Relaxed structures: Pm-3m BaNbO3(111) on P63/mmc Ti(0001)

1 cell of BaNbO3(111) on 4 of Ti(0001), with [01-1] along [11-20]; the film is strained by +1.4% and +1.4% in the plane and −1.1% along its normal. The learned potential PET-MAD placed the film on the substrate, for up to three pairs of terminations. DFT then relaxed up to 6 Å on each side of the interface, with the rest of the substrate held and the rest of the film rigid, and the same atoms of each slab alone.

The interface (5 Ba, 5 Nb, 15 O and 20 Ti atoms), relaxed in r2SCAN+rVV10:
45
Lattice="5.86 0 0 -2.93 5.0749 0 0 0 35.84" pbc="T T F"
Ti 1.456 0.847 6.972
Ti 4.386 0.847 6.972
Ti -0.009 3.385 6.972
Ti 2.921 3.385 6.972
Ti 0 1.69 9.143
Ti 2.93 1.69 9.143
Ti -1.465 4.228 9.143
Ti 1.465 4.228 9.143
Ti 1.465 0.846 11.503
Ti 4.395 0.846 11.503
Ti 0 3.383 11.503
Ti 2.93 3.383 11.503
Ti -0.003 1.72 13.648
Ti 2.929 1.729 13.844
Ti -1.491 4.186 13.902
Ti 1.487 4.187 13.901
Ti 1.38 0.886 15.887
Ti 4.483 0.886 15.886
Ti 0.001 3.265 16.048
Ti 2.932 3.583 16.933
Nb -0.006 1.199 18.189
O 2.93 4.159 18.916
Ba -0.002 4.473 19.353
O 1.449 1.777 19.48
O 4.409 1.774 19.484
Nb 2.924 2.709 20.449
O -1.485 3.661 21.615
O 1.475 3.663 21.615
Ba -0.005 1.078 21.723
O 2.923 1.106 21.725
Nb -0.006 4.468 22.825
O 1.455 0.225 23.973
O 4.385 0.225 23.973
O -0.01 2.763 23.973
Ba 2.92 2.763 23.973
Nb -0.011 1.072 25.222
O 1.46 1.827 26.239
O 4.46 1.963 26.24
O 2.839 4.492 26.233
Ba -0.011 4.46 26.524
Nb 2.916 2.769 27.721
O 3.172 1.141 28.532
O 1.382 3.365 28.533
O -1.656 3.798 28.528
Ba -0.017 1.084 28.845

The strained slab of Pm-3m BaNbO3(111) alone (5 Ba, 5 Nb and 15 O atoms), relaxed in r2SCAN+rVV10:
25
Lattice="5.86 0 0 -2.93 5.0749 0 0 0 24" pbc="T T F"
Nb -0.011 1.044 6.834
O 1.486 1.92 7.528
O 4.347 1.909 7.532
O 2.912 4.384 7.53
Ba -0.011 4.427 7.761
Nb 2.919 2.735 8.795
O 2.921 1.032 9.932
O -1.465 3.583 9.933
O 1.454 3.581 9.934
Ba -0.006 1.04 10.12
Nb -0.007 4.424 11.14
O 1.46 0.193 12.3
O 4.39 0.193 12.3
O -0.005 2.731 12.3
Ba 2.925 2.731 12.3
Nb -0.006 1.04 13.549
O 1.465 1.795 14.566
O 4.465 1.931 14.567
O 2.844 4.46 14.56
Ba -0.006 4.428 14.851
Nb 2.921 2.737 16.048
O 3.177 1.109 16.859
O 1.387 3.333 16.86
O -1.651 3.766 16.855
Ba -0.012 1.052 17.172

The interface (5 Ba, 5 Nb, 15 O and 20 Ti atoms), relaxed in r2SCAN+rVV10:
45
Lattice="5.86 0 0 -2.93 5.0749 0 0 0 34.56" pbc="T T F"
Ti 1.456 0.847 6.824
Ti 4.386 0.847 6.824
Ti -0.009 3.385 6.824
Ti 2.921 3.385 6.824
Ti 0 1.69 8.995
Ti 2.93 1.69 8.995
Ti -1.465 4.228 8.995
Ti 1.465 4.228 8.995
Ti 1.465 0.846 11.355
Ti 4.395 0.846 11.355
Ti 0 3.383 11.355
Ti 2.93 3.383 11.355
Ti 2.927 1.693 13.542
Ti -0.003 1.732 13.714
Ti -1.432 4.211 13.714
Ti 1.429 4.212 13.713
Ti 1.573 0.902 15.855
Ti 4.296 0.903 15.854
Ti 2.935 3.262 15.854
Ti 0.007 3.379 16.208
O 2.934 0.045 17.309
O 1.512 2.511 17.307
O 4.357 2.512 17.309
Ba -2.922 5.069 18.088
Nb 2.936 1.687 18.703
O 1.522 0.87 19.943
O 4.355 0.869 19.943
O 2.937 3.321 19.943
Ba 0.009 3.377 19.984
Nb -2.923 5.07 21.136
O 0.007 1.698 22.279
Ba 2.94 1.685 22.261
O -1.446 4.218 22.281
O 1.462 4.219 22.279
Nb 0.008 3.378 23.465
Ba -2.924 5.069 24.53
O -1.45 2.534 24.664
O 1.469 2.534 24.662
O 0.008 5.063 24.665
Nb 2.938 1.687 25.801
Ba 0.006 3.38 26.818
O 1.499 0.865 27.096
O 4.369 0.857 27.106
O 2.935 3.351 27.091
Nb -2.92 5.074 27.787

The strained slab of Pm-3m BaNbO3(111) alone (5 Ba, 5 Nb and 15 O atoms), relaxed in r2SCAN+rVV10:
25
Lattice="5.86 0 0 -2.93 5.0749 0 0 0 24" pbc="T T F"
Ba -2.918 5.07 6.896
O 2.719 0.057 7.129
O 4.464 2.307 7.129
O 1.642 2.693 7.128
Nb 2.941 1.687 7.944
Ba 0.011 3.378 9.134
O 4.401 0.754 9.424
O 1.404 0.889 9.423
O 3.019 3.416 9.423
Nb -2.92 5.069 10.479
Ba 2.94 1.686 11.596
O -0.016 1.668 11.719
O 1.504 4.21 11.719
O -1.455 4.254 11.72
Nb 0.009 3.378 12.857
Ba -2.923 5.07 13.922
O -1.449 2.535 14.056
O 1.47 2.535 14.055
O 0.008 5.064 14.057
Nb 2.939 1.688 15.194
Ba 0.007 3.381 16.21
O 1.5 0.865 16.488
O 4.37 0.858 16.499
O 2.936 3.352 16.484
Nb 0.01 0 17.179
